Relaxed structures from a DFT study of ZrCl4 adsorbed on bare Ni(111)

They can include metastable forms and reference structures, such as a clean host or a free molecule. Learned potentials proposed many of the starting structures, and made any amorphous part.

A slab (Cl4Ni64Zr, net moment 49.5 μB), relaxed in r2SCAN+rVV10 with the first 32 atoms held:
69
Lattice="9.8011 0 0 -4.9006 8.488 0 0 0 27" pbc="T T F"
Ni 0 1.415 5
Ni 2.45 1.415 5
Ni 4.901 1.415 5
Ni 7.351 1.415 5
Ni -1.225 3.537 5
Ni 1.225 3.537 5
Ni 3.675 3.537 5
Ni 6.126 3.537 5
Ni -2.45 5.659 5
Ni 0 5.659 5
Ni 2.45 5.659 5
Ni 4.901 5.659 5
Ni -3.675 7.781 5
Ni -1.225 7.781 5
Ni 1.225 7.781 5
Ni 3.675 7.781 5
Ni 1.225 0.707 7.001
Ni 3.675 0.707 7.001
Ni 6.126 0.707 7.001
Ni 8.576 0.707 7.001
Ni 0 2.829 7.001
Ni 2.45 2.829 7.001
Ni 4.901 2.829 7.001
Ni 7.351 2.829 7.001
Ni -1.225 4.951 7.001
Ni 1.225 4.951 7.001
Ni 3.675 4.951 7.001
Ni 6.126 4.951 7.001
Ni -2.45 7.073 7.001
Ni 0 7.073 7.001
Ni 2.45 7.073 7.001
Ni 4.901 7.073 7.001
Ni -0.005 4.247 8.946
Ni 0.002 0.005 9.013
Ni 2.461 0.006 9.007
Ni -1.2 2.134 9.044
Ni 1.236 2.082 8.974
Ni 3.682 2.118 8.986
Ni 6.14 2.115 8.984
Ni -2.439 4.236 8.98
Ni 4.9 4.232 9.007
Ni 2.49 4.255 8.974
Ni 1.228 6.338 9.044
Ni -3.663 6.359 9
Ni -1.213 6.361 8.98
Ni 3.672 6.361 9.013
Ni 0.014 8.479 8.984
Ni 2.464 8.48 8.985
Ni 1.248 3.523 10.783
Ni 2.494 1.386 11.027
Ni 4.954 1.384 10.961
Ni 7.363 1.398 10.979
Ni -1.223 3.533 11.019
Ni 3.722 3.514 11.026
Ni 6.142 3.52 10.953
Ni -2.464 5.667 10.966
Ni 0.005 5.659 11.018
Ni 4.931 5.654 10.98
Ni -3.656 7.757 10.98
Ni -1.202 7.775 10.954
Ni 1.246 7.779 10.979
Ni 3.692 7.771 10.972
Ni 0.014 1.393 11.136
Ni 2.475 5.657 11.136
Zr 1.214 3.541 13.026
Cl 3.408 2.272 13.201
Cl -0.992 4.813 13.174
Cl 0.007 1.424 13.534
Cl 2.445 5.644 13.535

A slab (Cl4Ni64Zr, net moment 39 μB), relaxed in rev-vdW-DF2 with the first 32 atoms held:
69
Lattice="9.8913 0 0 -4.9457 8.5661 0 0 0 27.2484" pbc="T T F"
Ni 0 1.428 5.046
Ni 2.472 1.428 5.046
Ni 4.946 1.428 5.046
Ni 7.419 1.428 5.046
Ni -1.236 3.57 5.046
Ni 1.236 3.57 5.046
Ni 3.709 3.57 5.046
Ni 6.182 3.57 5.046
Ni -2.473 5.711 5.046
Ni 0 5.711 5.046
Ni 2.473 5.711 5.046
Ni 4.946 5.711 5.046
Ni -3.709 7.853 5.046
Ni -1.236 7.853 5.046
Ni 1.236 7.853 5.046
Ni 3.709 7.853 5.046
Ni 1.236 0.714 7.065
Ni 3.709 0.714 7.065
Ni 6.182 0.714 7.065
Ni 8.655 0.714 7.065
Ni 0 2.855 7.065
Ni 2.472 2.855 7.065
Ni 4.946 2.855 7.065
Ni 7.419 2.855 7.065
Ni -1.236 4.997 7.065
Ni 1.236 4.997 7.065
Ni 3.709 4.997 7.065
Ni 6.182 4.997 7.065
Ni -2.473 7.138 7.065
Ni 0 7.138 7.065
Ni 2.473 7.138 7.065
Ni 4.946 7.138 7.065
Ni -0.02 4.299 9.038
Ni 2.501 4.293 9.037
Ni 0.004 0.007 9.099
Ni 2.488 0.005 9.097
Ni -1.22 2.136 9.085
Ni 1.244 2.09 9.073
Ni 6.186 2.136 9.072
Ni 3.702 2.151 9.12
Ni -2.47 4.282 9.064
Ni 4.949 4.279 9.072
Ni -3.704 6.428 9.073
Ni -1.216 6.421 9.101
Ni 1.245 6.394 9.146
Ni 3.71 6.423 9.079
Ni 0.008 8.561 9.072
Ni 2.475 8.559 9.071
Ni 1.234 3.565 10.874
Ni -1.252 3.576 11.048
Ni 4.976 1.419 11.07
Ni 7.405 1.421 11.065
Ni 3.734 3.575 11.115
Ni 6.197 3.563 11.052
Ni -2.477 5.71 11.064
Ni 4.989 5.727 11.059
Ni -3.699 7.843 11.065
Ni -1.217 7.841 11.067
Ni 1.244 7.858 11.075
Ni 3.708 7.851 11.055
Ni -0.024 1.419 11.207
Ni 2.506 1.406 11.219
Ni -0.011 5.7 11.239
Ni 2.492 5.715 11.154
Zr 1.291 3.377 13.132
Cl 3.369 4.882 13.258
Cl 2.832 1.44 13.541
Cl -0.594 1.778 13.494
Cl -0.104 5.401 13.598

A slab (Cl4Ni64Zr, net moment 39.3 μB), relaxed in vdW-DF2 with the first 32 atoms held:
69
Lattice="10.2343 0 0 -5.1172 8.8632 0 0 0 28.1934" pbc="T T F"
Ni 0 1.478 5.221
Ni 2.558 1.478 5.221
Ni 5.118 1.478 5.221
Ni 7.676 1.478 5.221
Ni -1.279 3.693 5.221
Ni 1.279 3.693 5.221
Ni 3.837 3.693 5.221
Ni 6.397 3.693 5.221
Ni -2.558 5.909 5.221
Ni 0 5.909 5.221
Ni 2.558 5.909 5.221
Ni 5.118 5.909 5.221
Ni -3.837 8.125 5.221
Ni -1.279 8.125 5.221
Ni 1.279 8.125 5.221
Ni 3.837 8.125 5.221
Ni 1.279 0.738 7.31
Ni 3.837 0.738 7.31
Ni 6.397 0.738 7.31
Ni 8.955 0.738 7.31
Ni 0 2.954 7.31
Ni 2.558 2.954 7.31
Ni 5.118 2.954 7.31
Ni 7.676 2.954 7.31
Ni -1.279 5.17 7.31
Ni 1.279 5.17 7.31
Ni 3.837 5.17 7.31
Ni 6.397 5.17 7.31
Ni -2.558 7.386 7.31
Ni 0 7.386 7.31
Ni 2.558 7.386 7.31
Ni 5.118 7.386 7.31
Ni -0.002 0.015 9.421
Ni 2.564 0.014 9.421
Ni -1.264 2.211 9.398
Ni 1.281 2.18 9.407
Ni 3.828 2.211 9.393
Ni 6.399 2.214 9.378
Ni -2.557 4.435 9.369
Ni -0.011 4.444 9.361
Ni 2.572 4.444 9.363
Ni 5.119 4.435 9.37
Ni -1.263 6.646 9.407
Ni 3.824 6.646 9.408
Ni -3.837 6.66 9.38
Ni 0.005 8.853 9.382
Ni 2.557 8.854 9.382
Ni 1.281 6.614 9.482
Ni 1.28 3.702 11.326
Ni 5.142 1.474 11.436
Ni 7.651 1.475 11.437
Ni -1.313 3.702 11.406
Ni 3.871 3.699 11.405
Ni 6.396 3.694 11.432
Ni -2.586 5.92 11.437
Ni 5.145 5.918 11.438
Ni -1.273 8.128 11.446
Ni 3.831 8.128 11.443
Ni -3.837 8.121 11.454
Ni 1.278 8.137 11.462
Ni -0.031 1.474 11.606
Ni 2.594 1.476 11.596
Ni -0.037 5.912 11.609
Ni 2.592 5.914 11.618
Zr 1.288 3.685 13.695
Cl -0.431 1.847 14.08
Cl 3.042 1.903 14.106
Cl -0.473 5.467 14.105
Cl 3.006 5.523 14.086

A slab (Ni64, net moment 39.7 μB), relaxed in rev-vdW-DF2 with the first 32 atoms held:
64
Lattice="9.8913 0 0 -4.9457 8.5661 0 0 0 27.2484" pbc="T T F"
Ni 0 1.428 5.046
Ni 2.472 1.428 5.046
Ni 4.946 1.428 5.046
Ni 7.419 1.428 5.046
Ni -1.236 3.57 5.046
Ni 1.236 3.57 5.046
Ni 3.709 3.57 5.046
Ni 6.182 3.57 5.046
Ni -2.473 5.711 5.046
Ni 0 5.711 5.046
Ni 2.473 5.711 5.046
Ni 4.946 5.711 5.046
Ni -3.709 7.853 5.046
Ni -1.236 7.853 5.046
Ni 1.236 7.853 5.046
Ni 3.709 7.853 5.046
Ni 1.236 0.714 7.065
Ni 3.709 0.714 7.065
Ni 6.182 0.714 7.065
Ni 8.655 0.714 7.065
Ni 0 2.855 7.065
Ni 2.472 2.855 7.065
Ni 4.946 2.855 7.065
Ni 7.419 2.855 7.065
Ni -1.236 4.997 7.065
Ni 1.236 4.997 7.065
Ni 3.709 4.997 7.065
Ni 6.182 4.997 7.065
Ni -2.473 7.138 7.065
Ni 0 7.138 7.065
Ni 2.473 7.138 7.065
Ni 4.946 7.138 7.065
Ni -1.233 2.139 9.078
Ni 1.24 2.139 9.077
Ni 3.713 2.139 9.078
Ni 6.186 2.139 9.078
Ni -2.469 4.281 9.079
Ni 0.004 4.28 9.078
Ni 2.476 4.28 9.078
Ni 4.949 4.281 9.078
Ni -3.705 6.422 9.078
Ni -1.233 6.422 9.078
Ni 1.241 6.421 9.079
Ni 3.713 6.422 9.078
Ni -4.942 8.563 9.078
Ni -2.469 8.563 9.078
Ni 0.004 8.563 9.078
Ni 2.477 8.563 9.078
Ni 0.003 1.426 11.073
Ni 2.476 1.426 11.072
Ni 4.949 1.425 11.074
Ni 7.422 1.425 11.075
Ni -1.233 3.567 11.075
Ni 1.24 3.567 11.074
Ni 3.712 3.567 11.072
Ni 6.185 3.567 11.075
Ni -2.47 5.708 11.075
Ni 0.004 5.707 11.073
Ni 2.476 5.708 11.073
Ni 4.949 5.708 11.074
Ni -3.706 7.85 11.075
Ni -1.233 7.85 11.074
Ni 3.713 7.85 11.074
Ni 1.24 7.85 11.074
